Relaxed surfaces of ThRu3 (Cmcm)

Miller indices refer to the conventional cell with roughly a = 3.9 Å, b = 19.5 Å, c = 3.9 Å. A slab's termination, or an adsorbate's site, needn't be the most stable one. Unless it was free, the lattice is the bulk crystal's, which may come from another functional.

A (010) slab (12 Ru and 4 Th atoms), relaxed in r2SCAN:
16
Lattice="3.8613 0 0 0 3.874 0 0 0 32.2263" pbc="T T F"
Th 0 0.968 7.816
Ru 1.931 2.905 8.345
Ru 1.931 0.968 10.431
Ru 0 2.905 10.446
Ru 0 0.968 12.078
Ru 1.931 2.905 12.08
Ru 1.931 0.968 14.201
Th 0 2.905 14.712
Th 1.931 0.968 17.514
Ru 0 2.905 18.025
Ru 0 0.968 20.146
Ru 1.931 2.905 20.148
Ru 1.931 0.968 21.78
Ru 0 2.905 21.795
Ru 0 0.968 23.881
Th 1.931 2.905 24.41

A (131) slab (30 Ru and 10 Th atoms), relaxed in r2SCAN:
40
Lattice="5.4696 0 0 -1.3809 10.5331 0 0 0 27.1815" pbc="T T F"
Ru 1.916 6.261 7.915
Th -0.523 6.635 7.976
Ru 0.751 3.781 8.491
Ru 3.356 3.789 8.482
Ru 2.026 1.641 8.924
Ru 4.809 1.684 8.889
Th 2.051 9.321 9.015
Ru -0.681 9.766 9.265
Ru 4.751 5.067 10.393
Th 2.038 5.672 10.546
Ru 0.677 2.634 10.78
Ru 3.414 2.599 10.764
Ru 2.039 0.547 11.382
Ru 4.795 0.565 11.371
Th -0.692 8.153 11.566
Ru 2.046 8.609 11.827
Ru 2.042 4.035 12.875
Th 4.776 4.496 13.094
Ru 0.677 1.543 13.276
Ru 3.416 1.548 13.268
Ru 3.398 10.05 13.913
Ru 0.668 10.055 13.905
Th 2.038 7.102 14.088
Ru -0.697 7.564 14.306
Ru 4.769 2.989 15.355
Th 2.037 3.445 15.616
Ru 0.687 0.518 15.8
Ru 3.401 0.501 15.811
Ru 0.668 8.964 16.402
Ru 3.401 8.999 16.417
Th -0.693 5.926 16.635
Ru 2.064 6.531 16.789
Ru 2.026 1.832 17.917
Th 4.764 2.278 18.167
Ru 2.006 9.914 18.292
Ru -0.682 9.957 18.257
Ru 0.594 7.817 18.691
Ru 3.459 7.81 18.699
Th 1.868 4.963 19.205
Ru -0.571 5.337 19.267

A (111) slab (24 Ru and 8 Th atoms), relaxed in r2SCAN:
32
Lattice="5.4696 0 0 1.3629 9.7973 0 0 0 25.3275" pbc="T T F"
Ru 6.136 8.844 8.003
Ru 3.422 8.929 7.999
Ru 4.691 2.996 8.427
Th 2.234 3.364 8.366
Th 4.827 6.259 8.734
Ru 2.098 6.876 8.887
Ru 0.661 0.74 9.361
Ru 3.427 0.715 9.396
Ru 3.407 8.686 10.524
Ru 6.169 8.696 10.518
Ru 2.043 2.602 11.109
Th 4.793 3.166 11.116
Th 2.065 5.856 11.487
Ru 4.805 6.373 11.586
Ru 0.702 0.325 12.099
Ru 3.426 0.328 12.09
Ru 3.422 8.328 13.229
Ru 6.169 8.324 13.237
Ru 4.79 2.28 13.742
Th 2.059 2.796 13.841
Th 4.801 5.486 14.212
Ru 2.081 6.05 14.218
Ru 2.081 9.763 14.803
Ru 4.788 9.754 14.81
Ru 6.167 7.938 15.931
Ru 3.464 7.912 15.967
Ru 2.027 1.776 16.441
Th 4.768 2.394 16.594
Ru 4.904 5.656 16.9
Th 1.891 5.288 16.961
Ru 2.066 9.52 17.329
Ru 4.822 9.606 17.324

A (151) slab (30 Ru and 10 Th atoms), relaxed in r2SCAN:
40
Lattice="5.4696 0 0 1.345 11.8685 0 0 0 25.1862" pbc="T T F"
Th 0.628 1.981 7.842
Ru 4.591 9.24 8.032
Ru 3.402 2.315 8.204
Th 2.22 9.598 8.297
Ru 4.761 4.648 8.419
Ru 2.05 4.674 8.392
Ru 3.463 6.796 8.423
Ru 6.084 6.806 8.393
Th 3.445 0.032 9.801
Ru 0.714 0.438 10.124
Ru 0.67 5.143 10.444
Ru 2.046 3.008 10.503
Ru 4.754 3.001 10.509
Ru 3.393 5.158 10.45
Ru 2.001 7.679 10.503
Th 4.758 8.15 10.716
Th 2.021 10.266 12.087
Ru 4.76 10.681 12.352
Ru 2.042 1.288 12.58
Ru 4.774 1.296 12.564
Ru 0.666 3.438 12.606
Ru 3.403 3.43 12.622
Ru 4.763 5.914 12.834
Th 2.032 6.328 13.099
Th 4.765 8.445 14.47
Ru 0.662 1.718 14.683
Ru 3.423 1.726 14.677
Ru 2.052 8.916 14.683
Ru 6.13 11.437 14.736
Ru 3.383 11.452 14.742
Ru 1.994 4.289 15.062
Th 4.733 4.694 15.385
Ru 0.657 0.052 16.794
Ru 3.417 0.078 16.767
Ru 3.438 9.789 16.793
Ru 6.059 9.799 16.763
Th 1.832 6.997 16.889
Ru 4.776 2.411 16.982
Ru 4.931 7.355 17.154
Th 2.08 2.745 17.344

A (171) slab (36 Ru and 12 Th atoms), relaxed in r2SCAN:
48
Lattice="5.4696 0 0 -1.3988 13.6285 0 0 0 27.2832" pbc="T T F"
Th 3.373 5.383 8.046
Ru 0.645 5.612 8.463
Ru -0.705 7.908 9.055
Ru 2.027 7.879 9.081
Ru 1.828 12.462 9.18
Ru 3.328 10.024 9.31
Ru 0.702 9.993 9.361
Th -0.533 12.756 9.479
Th 0.673 3.26 9.633
Ru 3.406 3.594 10.082
Ru 2.022 5.931 10.89
Ru 4.765 5.947 10.891
Ru 0.645 8.083 11.177
Ru 3.4 8.071 11.164
Th 3.425 1.091 11.311
Ru -0.752 10.557 11.517
Ru 0.694 1.495 11.664
Th 1.998 10.949 11.775
Ru 2.025 3.879 12.574
Ru 4.767 3.875 12.567
Ru 0.655 5.978 13.042
Ru 3.395 5.971 13.03
Th -0.738 12.632 13.319
Ru 2.007 12.954 13.612
Ru 2.028 8.357 13.671
Th -0.697 8.679 13.964
Ru 4.778 1.705 14.241
Ru 2.039 1.711 14.253
Ru 0.667 3.808 14.716
Ru 3.408 3.804 14.709
Th 2.036 10.363 15.508
Ru 4.739 6.188 15.619
Ru -0.682 10.755 15.766
Th 2.009 6.592 15.972
Ru 0.635 13.24 16.119
Ru 3.39 13.228 16.107
Ru 0.669 1.736 16.392
Ru 3.412 1.752 16.394
Ru 2.028 4.089 17.201
Th 4.761 4.423 17.65
Th 4.567 8.556 17.804
Ru 3.333 11.318 17.922
Ru 0.707 11.287 17.973
Ru 2.207 8.85 18.103
Ru -0.73 13.404 18.228
Ru 2.008 13.433 18.202
Ru 4.788 2.071 18.82
Th 2.06 2.3 19.237

A (132) slab (42 Ru and 14 Th atoms), relaxed in r2SCAN:
56
Lattice="8.6397 0 0 -3.4627 10.043 0 0 0 27.4777" pbc="T T F"
Ru 1.487 4.775 8.084
Ru -0.407 2.461 8.47
Th 3.912 4.661 8.644
Ru 6.587 0.404 8.664
Th 1.477 7.525 8.712
Ru 2.14 2.164 9.231
Ru 6.204 3.857 9.28
Ru 0.415 0.295 9.395
Ru 3.951 8.091 9.545
Ru 4.757 1.741 9.842
Th -2.213 7.294 10.229
Ru -0.451 9.965 10.169
Th 0.438 4.293 10.465
Ru 7.338 1.533 10.729
Ru 2.166 9.681 10.989
Ru 0.35 7.428 11.189
Ru 3.139 3.465 11.381
Ru 1.327 1.261 11.509
Ru 4.754 9.487 11.867
Th 3.063 6.698 11.972
Th 5.643 3.872 12.082
Ru 3.906 0.988 12.265
Ru -1.319 9.261 12.706
Ru -0.469 3.095 12.859
Ru 5.616 7.002 12.951
Ru 6.466 0.78 13.128
Ru 1.303 8.995 13.511
Th -0.432 6.249 13.605
Th 2.157 3.346 13.873
Ru 0.423 0.601 13.967
Ru 3.899 8.815 14.35
Ru 4.749 2.594 14.527
Ru 2.194 6.5 14.619
Ru 3.044 0.335 14.772
Ru -2.18 8.607 15.213
Th 4.722 5.723 15.395
Th 7.302 2.897 15.505
Ru 5.611 0.108 15.61
Ru 0.398 8.334 15.968
Ru -1.414 6.13 16.097
Ru 1.375 2.167 16.288
Ru 4.737 9.957 16.489
Ru 3.027 8.062 16.749
Th 1.287 5.302 17.013
Th 3.938 2.302 17.248
Ru -1.286 9.673 17.309
Ru 5.609 7.854 17.636
Ru 6.414 1.505 17.933
Ru 1.31 9.301 18.083
Ru 4.162 5.739 18.197
Ru -0.415 7.431 18.246
Th 0.249 2.07 18.765
Th 6.454 4.934 18.834
Ru 3.779 9.191 18.813
Ru 2.132 7.134 19.008
Ru 0.238 4.821 19.394

A (221) slab (42 Ru and 14 Th atoms), relaxed in r2SCAN:
56
Lattice="8.6568 0 0 0.8611 9.8541 0 0 0 27.3467" pbc="T T F"
Ru 8.904 6.328 7.979
Ru 1.775 0.405 8.231
Th 8.797 2.812 8.452
Ru 6.922 8.345 8.538
Th 2.576 6.024 8.641
Ru 4.3 0.362 8.892
Ru 0.79 8.684 9.139
Ru 2.688 2.587 9.376
Ru 5.022 6.718 9.462
Ru 6.9 0.553 9.723
Th 5.181 3.261 9.977
Ru 3.462 8.771 10.03
Th 7.82 6.192 10.396
Ru 0.852 0.754 10.575
Ru 7.704 2.998 10.904
Ru 6.061 8.956 10.881
Ru 1.74 6.892 11.338
Ru 3.467 0.872 11.392
Ru 8.668 9.128 11.705
Th 1.724 3.67 11.779
Th 4.313 6.469 12.124
Ru 6.043 1.041 12.27
Ru 2.585 9.303 12.559
Ru 4.308 3.279 12.715
Ru 6.9 7.189 12.937
Ru 8.642 1.202 13.129
Ru 5.173 9.405 13.397
Th 6.897 3.937 13.464
Ru 2.6 1.358 13.95
Th 0.876 6.826 13.883
Ru 7.788 9.561 14.218
Ru 0.873 3.574 14.41
Ru 3.465 7.484 14.632
Ru 5.188 1.46 14.788
Ru 1.73 9.722 15.077
Th 3.46 4.294 15.223
Ru 7.762 1.635 15.641
Th 6.049 7.093 15.568
Ru 3.445 0.037 15.955
Ru 6.033 3.871 16.009
Ru 8.726 7.765 16.443
Ru 1.712 1.807 16.465
Ru 6.06 0.155 16.771
Th 8.61 4.571 16.95
Ru 4.311 1.993 17.317
Th 2.592 7.502 17.37
Ru 8.669 0.356 17.623
Ru 2.751 4.045 17.884
Ru 5.084 8.176 17.97
Ru 6.983 2.079 18.208
Ru 2.612 0.547 18.454
Th 5.197 4.739 18.705
Ru 0.851 2.419 18.809
Th 7.633 7.951 18.895
Ru 5.137 0.504 19.115
Ru 7.525 4.435 19.368

A (351) slab (54 Ru and 18 Th atoms), relaxed in r2SCAN:
72
Lattice="10.6232 0 0 3.5364 11.7248 0 0 0 25.2661" pbc="T T F"
Th 10.234 4.433 7.902
Ru 2.368 5.363 8.094
Ru 12.159 10.175 8.069
Ru 2.591 0.805 8.163
Ru 5.097 1.944 8.216
Ru 4.344 6.795 8.222
Th 7.391 7.903 8.18
Ru 3.886 11.22 8.172
Th 8.206 0.915 8.874
Ru 2.83 3.187 9.034
Ru 10.501 6.796 9.017
Th 5.896 4.107 9.093
Ru 7.24 10.253 9.088
Ru 2.434 7.934 9.215
Ru 4.72 9.169 9.165
Ru 0.662 1.957 9.254
Ru 8.974 3.246 10.006
Th 10.323 9.426 10.068
Ru 6.001 6.743 10.194
Ru 11.648 4.478 10.354
Ru 3.255 5.713 10.354
Ru 13.451 10.35 10.379
Ru 5.044 11.599 10.358
Th 4.587 0.907 10.565
Th 8.886 5.899 11.082
Ru 7.559 0.013 11.528
Ru 10.222 1.074 11.537
Ru 1.85 2.336 11.469
Ru 11.978 6.949 11.511
Ru 3.573 8.173 11.453
Th 6.739 9.159 11.6
Ru 4.433 3.545 11.655
Th 7.415 2.601 12.41
Ru 2.155 4.802 12.611
Ru 9.672 8.244 12.573
Ru 12.318 9.408 12.619
Ru 3.965 10.628 12.647
Ru 3.075 0.067 12.693
Ru 10.592 3.509 12.655
Th 5.332 5.71 12.856
Ru 8.314 4.766 13.611
Ru 2.525 7.237 13.729
Ru 5.188 8.298 13.739
Th 9.544 10.877 13.666
Ru 9.174 0.138 13.813
Ru 0.769 1.362 13.756
Ru 10.897 5.975 13.797
Th 3.861 2.412 14.184
Th 8.16 7.404 14.701
Ru 9.492 2.598 14.913
Ru 11.722 3.833 14.912
Ru 11.239 8.436 14.908
Ru 13.456 9.686 14.887
Ru 6.746 1.568 15.072
Th 5.961 10.61 15.198
Ru 3.773 5.065 15.26
Ru 12.084 6.354 16.013
Ru 10.313 0.377 16.051
Ru 11.563 10.867 16.101
Ru 2.246 1.515 16.249
Th 6.851 4.204 16.174
Ru 9.917 5.124 16.232
Ru 9.044 9.783 16.178
Th 4.54 7.396 16.392
Ru 8.403 1.516 17.044
Th 5.356 0.408 17.086
Ru 7.649 6.367 17.05
Ru 10.156 7.506 17.103
Ru 12.397 8.816 17.094
Ru 10.379 2.948 17.172
Ru 4.125 9.861 17.197
Th 2.513 3.878 17.364

A (311) slab (54 Ru and 18 Th atoms), relaxed in r2SCAN:
72
Lattice="10.6232 0 0 -4.9399 11.206 0 0 0 26.4155" pbc="T T F"
Ru 7.703 3.737 7.756
Th 4.515 7.252 7.803
Ru -2.581 8.573 8.298
Ru -0.152 2.9 8.363
Ru 7.219 6.19 8.557
Ru 9.435 0.509 8.723
Ru 2.07 1.799 8.819
Th -0.031 7.779 8.794
Th 5.486 3.437 8.857
Ru 3.485 9.229 8.992
Ru -3.935 10.768 9.312
Ru -1.319 5.028 9.351
Ru 6.018 8.36 9.826
Ru 8.461 2.71 9.922
Th 1.759 4.365 10.009
Ru -1.313 10.069 9.962
Ru 4.776 5.741 10.072
Th 6.743 0.007 10.165
Ru 0.025 1.688 10.599
Ru -2.4 7.322 10.561
Ru 7.421 4.958 11.041
Ru 4.908 10.542 11.082
Ru 0.253 6.466 11.185
Th 3.196 1.127 11.283
Th 3.176 7.738 11.29
Ru 6.176 2.39 11.44
Ru -3.452 9.57 11.728
Ru -0.982 3.888 11.804
Ru 6.358 7.177 12.237
Ru 8.771 1.5 12.318
Th -0.346 8.915 12.442
Ru 1.662 3.035 12.58
Th 4.639 4.404 12.642
Ru 2.609 10.186 12.661
Ru 0.412 0.515 12.999
Ru -2.061 6.109 12.961
Ru 5.281 9.338 13.417
Ru 7.753 3.744 13.455
Th 1.053 5.449 13.773
Ru 4.031 6.818 13.835
Ru -1.857 10.874 13.754
Th 6.039 0.939 13.974
Ru -3.078 8.354 14.098
Ru -0.665 2.676 14.178
Ru 6.675 5.966 14.611
Ru 9.144 0.284 14.688
Ru -0.483 7.463 14.975
Th 2.517 2.115 15.126
Th 2.497 8.727 15.132
Ru 5.44 3.387 15.23
Ru -4.156 10.518 15.334
Ru -1.729 4.896 15.375
Ru 5.667 8.166 15.817
Ru 8.093 2.532 15.854
Ru 0.917 4.112 16.343
Th -1.051 9.847 16.25
Th 3.934 5.489 16.407
Ru -2.768 7.144 16.494
Ru 2.066 10.99 16.453
Ru -0.325 1.493 16.59
Ru 7.012 4.826 17.064
Ru 4.688 10.291 17.103
Ru 2.208 0.624 17.423
Th 5.724 2.074 17.622
Th 0.207 6.416 17.559
Ru 3.622 8.055 17.596
Ru -3.743 9.344 17.692
Ru -1.527 3.664 17.859
Ru 8.274 1.28 18.118
Ru 5.844 6.953 18.053
Th 1.178 2.602 18.612
Ru -2.011 6.116 18.66

A (021) slab (18 Ru and 6 Th atoms), relaxed in r2SCAN:
24
Lattice="3.8613 0 0 -1.9306 10.4463 0 0 0 26.797" pbc="T T F"
Ru 0 0.655 7.879
Ru 0 9.871 8.869
Th 1.931 2.334 9.151
Ru 1.931 8.259 9.477
Th 0 6.233 10.127
Ru 0 0.138 10.514
Ru 0 2.977 11.059
Ru 0 9.09 11.27
Ru 1.931 7.114 11.958
Ru 1.931 1.009 12.16
Th 1.931 4.261 12.738
Ru 1.931 9.97 12.976
Ru 0 1.913 13.821
Th 0 7.622 14.059
Ru 1.931 0.427 14.637
Ru 0 4.769 14.839
Ru 1.931 2.793 15.527
Ru 1.931 8.906 15.738
Ru 0 1.298 16.283
Th 1.931 5.65 16.67
Ru 0 3.624 17.32
Th 0 9.549 17.646
Ru 1.931 2.012 17.928
Ru 0 0.781 18.918

A (241) slab (42 Ru and 14 Th atoms), relaxed in r2SCAN:
56
Lattice="8.6568 0 0 -2.6061 10.2986 0 0 0 26.8897" pbc="T T F"
Th 3.487 1.062 7.879
Ru 2.617 9.395 8.079
Ru 0.167 5.676 8.439
Ru -1.797 7.706 8.732
Ru 5.166 9.673 8.831
Ru 6.163 1.455 8.892
Th 2.464 5.45 9.116
Ru 0.74 8.139 9.24
Th -0.019 2.454 9.369
Ru -0.914 9.936 9.575
Ru 5.048 6.313 9.877
Ru 2.506 2.253 10.187
Ru 3.507 8.359 10.178
Ru 1.736 10.229 10.388
Th 5.121 3.095 10.846
Th -0.858 5.978 10.951
Ru 6.057 8.712 11.003
Ru 6.914 0.25 11.132
Ru 1.743 6.73 11.693
Ru -0.01 9.016 11.774
Ru 0.864 0.616 11.942
Ru 7.691 2.94 11.988
Th 1.698 3.682 12.594
Th 4.3 6.492 12.589
Ru 2.6 9.34 12.581
Ru 3.47 0.892 12.758
Ru -1.791 7.423 13.375
Ru 5.191 9.66 13.362
Ru 6.049 1.218 13.528
Ru 4.374 3.455 13.515
Ru -0.887 9.986 14.131
Ru -0.017 1.538 14.308
Th 6.94 4.386 14.301
Th 0.886 7.196 14.296
Ru 3.549 7.938 14.902
Ru 1.719 10.262 14.947
Ru 2.594 1.862 15.116
Ru 0.841 4.148 15.196
Ru 6.932 0.33 15.758
Ru 5.183 2.166 15.887
Th 3.441 4.9 15.938
Th 6.119 7.784 16.043
Ru 0.847 0.65 16.501
Ru 7.733 2.52 16.712
Ru 0.077 8.626 16.702
Ru 6.193 4.565 17.012
Ru 3.497 0.942 17.314
Th 2.602 8.424 17.521
Ru 1.844 2.739 17.649
Th 0.119 5.429 17.773
Ru 5.077 9.424 17.998
Ru 6.074 1.205 18.059
Ru 4.38 3.173 18.158
Ru 2.416 5.203 18.451
Ru -0.033 1.484 18.81
Th -0.904 9.816 19.011
